Relaxed crystal structures

Li2CuScO4 (I-4m2), relaxed in r2SCAN:
{"group": "I-4m2", "cell": {"a": 4.133, "c": 8.578}, "sites": [["Li", "2a", 0, 0, 0], ["Li", "2c", 0, 0.5, 0.25], ["Cu", "2b", 0, 0, 0.5], ["Sc", "2d", 0, 0.5, 0.75], ["O", "4e", 0, 0, 0.2742], ["O", "4f", 0, 0.5, 0.5054]]}

Li2NiHfO4 (I-4m2), relaxed in r2SCAN:
{"group": "I-4m2", "cell": {"a": 4.19, "c": 8.589}, "sites": [["Li", "2a", 0, 0, 0], ["Li", "2c", 0, 0.5, 0.25], ["Ni", "2b", 0, 0, 0.5], ["Hf", "2d", 0, 0.5, 0.75], ["O", "4e", 0, 0, 0.2559], ["O", "4f", 0, 0.5, 0.5097]]}

Li2TiVO4 (I-4m2), relaxed in r2SCAN:
{"group": "I-4m2", "cell": {"a": 4.06, "c": 8.32}, "sites": [["Li", "2a", 0, 0, 0], ["Li", "2c", 0, 0.5, 0.25], ["V", "2b", 0, 0, 0.5], ["Ti", "2d", 0, 0.5, 0.75], ["O", "4e", 0, 0, 0.2516], ["O", "4f", 0, 0.5, 0.5087]]}

LiNbO2 (P63/mmc), no spin, relaxed in r2SCAN:
{"group": "P6_3/mmc", "cell": {"a": 2.903, "c": 10.436}, "sites": [["Li", "2a", 0, 0, 0], ["Nb", "2d", "1/3", "2/3", 0.75], ["O", "4f", "1/3", "2/3", 0.1232]]}

Li2HfMoO4 (I-4m2), relaxed in r2SCAN:
{"group": "I-4m2", "cell": {"a": 4.247, "c": 8.541}, "sites": [["Li", "2a", 0, 0, 0], ["Li", "2c", 0, 0.5, 0.25], ["Mo", "2b", 0, 0, 0.5], ["Hf", "2d", 0, 0.5, 0.75], ["O", "4e", 0, 0, 0.2414], ["O", "4f", 0, 0.5, 0.497]]}

Li2TaNbO4 (I-4m2), relaxed in r2SCAN:
{"group": "I-4m2", "cell": {"a": 4.204, "c": 8.373}, "sites": [["Li", "2a", 0, 0, 0], ["Li", "2c", 0, 0.5, 0.25], ["Nb", "2b", 0, 0, 0.5], ["Ta", "2d", 0, 0.5, 0.75], ["O", "4e", 0, 0, 0.2357], ["O", "4f", 0, 0.5, 0.4906]]}

Li2TaNbO4 (C2), no spin, relaxed in r2SCAN:
{"group": "C2", "cell": {"a": 8.445, "b": 5.988, "c": 4.899, "beta": 142.79}, "sites": [["Li", "2a", 0, 0, 0], ["Li", "2b", 0, 0.2267, 0.5], ["Nb", "2a", 0, 0.5082, 0], ["Ta", "2b", 0, 0.7175, 0.5], ["O", "4c", 0.2302, -0.0205, -0.0185], ["O", "4c", 0.2356, 0.2478, 0.4809]]}

Li2TaNbO4 (P-6m2), relaxed in r2SCAN:
{"group": "P-6m2", "cell": {"a": 2.879, "c": 10.818}, "sites": [["Li", "2g", 0, 0, 0.2494], ["Nb", "1a", 0, 0, 0], ["Ta", "1b", 0, 0, 0.5], ["O", "2h", "1/3", "2/3", 0.1238], ["O", "2i", "2/3", "1/3", 0.3755]]}

Li2NbMoO4 (P-6m2), relaxed in r2SCAN:
{"group": "P-6m2", "cell": {"a": 2.851, "c": 10.585}, "sites": [["Li", "2g", 0, 0, 0.2478], ["Nb", "1e", "2/3", "1/3", 0], ["Mo", "1d", "1/3", "2/3", 0.5], ["O", "2h", "1/3", "2/3", 0.1265], ["O", "2i", "2/3", "1/3", 0.3691]]}

Li2HfTaO4 (I-4m2), relaxed in r2SCAN:
{"group": "I-4m2", "cell": {"a": 4.227, "c": 8.591}, "sites": [["Li", "2a", 0, 0, 0], ["Li", "2c", 0, 0.5, 0.25], ["Ta", "2b", 0, 0, 0.5], ["Hf", "2d", 0, 0.5, 0.75], ["O", "4e", 0, 0, 0.2412], ["O", "4f", 0, 0.5, 0.4909]]}

Li2ZrTiO4 (I-4m2), relaxed in r2SCAN:
{"group": "I-4m2", "cell": {"a": 4.21, "c": 8.701}, "sites": [["Li", "2a", 0, 0, 0], ["Li", "2c", 0, 0.5, 0.25], ["Ti", "2b", 0, 0, 0.5], ["Zr", "2d", 0, 0.5, 0.75], ["O", "4e", 0, 0, 0.2485], ["O", "4f", 0, 0.5, 0.4985]]}

Li2NiZrO4 (I-4m2), relaxed in r2SCAN:
{"group": "I-4m2", "cell": {"a": 4.219, "c": 8.565}, "sites": [["Li", "2a", 0, 0, 0], ["Li", "2c", 0, 0.5, 0.25], ["Ni", "2b", 0, 0, 0.5], ["Zr", "2d", 0, 0.5, 0.75], ["O", "4e", 0, 0, 0.2563], ["O", "4f", 0, 0.5, 0.5075]]}
